Relaxed point defects in SiC (R3m)

Each is one defect in a periodic cell, named by the atoms that it adds and removes. Nearby atoms may have rearranged, and its site needn't be the most stable one. Unless it was free, the lattice is the bulk crystal's, which may come from another functional.

Ni in place of one Si atom (C72NiSi71, charge +1, atomic moments summing to 0.7 μB), relaxed in r2SCAN:
144
Lattice="-4.6186 -7.9996 0 4.6186 -7.9996 0 1.5395 0.8888 20.1373" pbc="T T T"
C 1.538 -13.334 1.862
C -0.001 -10.667 1.861
C 3.078 -10.668 1.86
C -1.541 -8.001 1.862
C 1.538 -8 1.86
C 4.617 -8.001 1.861
C -0.001 -5.334 1.86
C 3.078 -5.334 1.862
C 1.538 -2.668 1.862
Si -0.005 -12.445 2.489
Si -1.544 -9.779 2.488
Si 1.535 -9.778 2.486
Si -3.085 -7.113 2.488
Si -0.005 -7.112 2.488
Si 3.074 -7.112 2.488
Si -1.544 -4.446 2.487
Si 1.534 -4.446 2.49
Si -0.005 -1.779 2.487
C -0.011 -12.446 4.387
C -1.549 -9.78 4.387
C 1.53 -9.78 4.384
C -3.09 -7.114 4.391
C -0.011 -7.113 4.386
C 3.068 -7.112 4.386
C -1.55 -4.448 4.384
C 1.528 -4.447 4.387
C -0.009 -1.781 4.385
Si 1.533 -13.334 5.003
Si -0.006 -10.668 5.003
Si 3.074 -10.671 4.996
Si -1.543 -8.004 5.005
Si 1.532 -8.001 4.999
Si 4.609 -8.005 5.001
Si -0.007 -5.336 5.006
Si 3.072 -5.334 5.006
Si 1.534 -2.669 5.006
C 1.538 -13.34 6.902
C 0 -10.667 6.902
C 3.082 -10.674 6.891
C -1.544 -8 6.906
C 1.536 -7.999 6.896
C 4.616 -8.003 6.902
C -0.003 -5.337 6.9
C 3.075 -5.333 6.901
C 1.538 -2.67 6.9
Si -0.004 -14.221 7.518
Si -1.537 -11.556 7.524
Si 1.546 -11.548 7.506
Si -3.078 -8.895 7.525
Si 0.014 -8.894 7.519
Si 3.067 -8.902 7.496
Si -1.536 -6.223 7.53
Si 1.54 -6.221 7.524
Si 0.006 -3.561 7.522
C 0.007 -14.226 9.41
C -1.538 -11.552 9.417
C 1.579 -11.607 9.406
C -3.079 -8.886 9.413
C 3.122 -8.883 9.402
C -0.039 -8.843 9.427
C -1.54 -6.225 9.415
C 1.535 -6.218 9.416
C 0.009 -3.564 9.413
Ni 1.529 -9.786 10.025
Si 1.547 -4.444 10.049
Si -0.014 -12.429 10.066
Si -1.54 -9.786 10.062
Si -3.068 -7.112 10.05
Si -0.003 -7.093 10.056
Si 3.052 -7.094 10.067
Si -1.512 -4.461 10.051
Si 0.018 -1.807 10.058
C 0.001 -12.445 11.937
C -1.546 -9.773 11.936
C -3.079 -7.109 11.931
C -0.006 -7.1 11.934
C 3.081 -7.106 11.937
C -1.534 -4.449 11.93
C 1.543 -4.442 11.933
C 0.006 -1.778 11.932
C 1.535 -9.769 11.958
Si 3.104 -10.68 12.546
Si 1.548 -13.333 12.566
Si -0.02 -10.672 12.555
Si -1.538 -7.994 12.568
Si 1.535 -7.97 12.554
Si 4.626 -7.998 12.564
Si 0.007 -5.329 12.57
Si 3.082 -5.329 12.571
Si 1.544 -2.667 12.571
C 1.548 -13.331 14.444
C 0.012 -10.66 14.443
C 3.081 -10.662 14.439
C -1.533 -7.997 14.446
C 1.546 -8.001 14.442
C 4.626 -7.998 14.443
C 0.008 -5.33 14.446
C 3.088 -5.331 14.448
C 1.547 -2.664 14.448
Si 1.551 -11.556 15.08
Si 0.008 -8.883 15.082
Si 3.092 -8.885 15.078
Si -1.528 -6.219 15.084
Si 1.55 -6.216 15.082
Si 4.631 -6.22 15.083
Si 0.014 -3.555 15.081
Si 3.088 -3.554 15.081
Si 1.55 -0.886 15.084
C 1.557 -11.552 16.968
C 0.018 -8.886 16.969
C 3.096 -8.887 16.967
C -1.522 -6.22 16.97
C 1.558 -6.221 16.968
C 4.637 -6.221 16.97
C 0.016 -3.552 16.969
C 3.099 -3.553 16.968
C 1.557 -0.886 16.971
Si 1.553 -13.332 17.598
Si 0.014 -10.664 17.599
Si 3.092 -10.664 17.599
Si -1.527 -7.998 17.599
Si 1.553 -7.998 17.599
Si 4.631 -7.998 17.599
Si 0.012 -5.332 17.598
Si 3.094 -5.332 17.597
Si 1.553 -2.663 17.598
C 1.548 -13.332 19.483
C 0.009 -10.666 19.483
C 3.088 -10.666 19.483
C -1.53 -7.999 19.483
C 1.548 -7.999 19.483
C 4.627 -7.999 19.483
C 0.009 -5.332 19.483
C 3.088 -5.332 19.482
C 1.549 -2.666 19.482
Si 0.005 -12.444 20.111
Si -1.535 -9.777 20.111
Si 1.544 -9.777 20.11
Si -3.074 -7.11 20.109
Si 0.004 -7.11 20.11
Si 3.083 -7.11 20.109
Si -1.535 -4.445 20.11
Si 1.544 -4.444 20.11
Si 0.005 -1.778 20.109
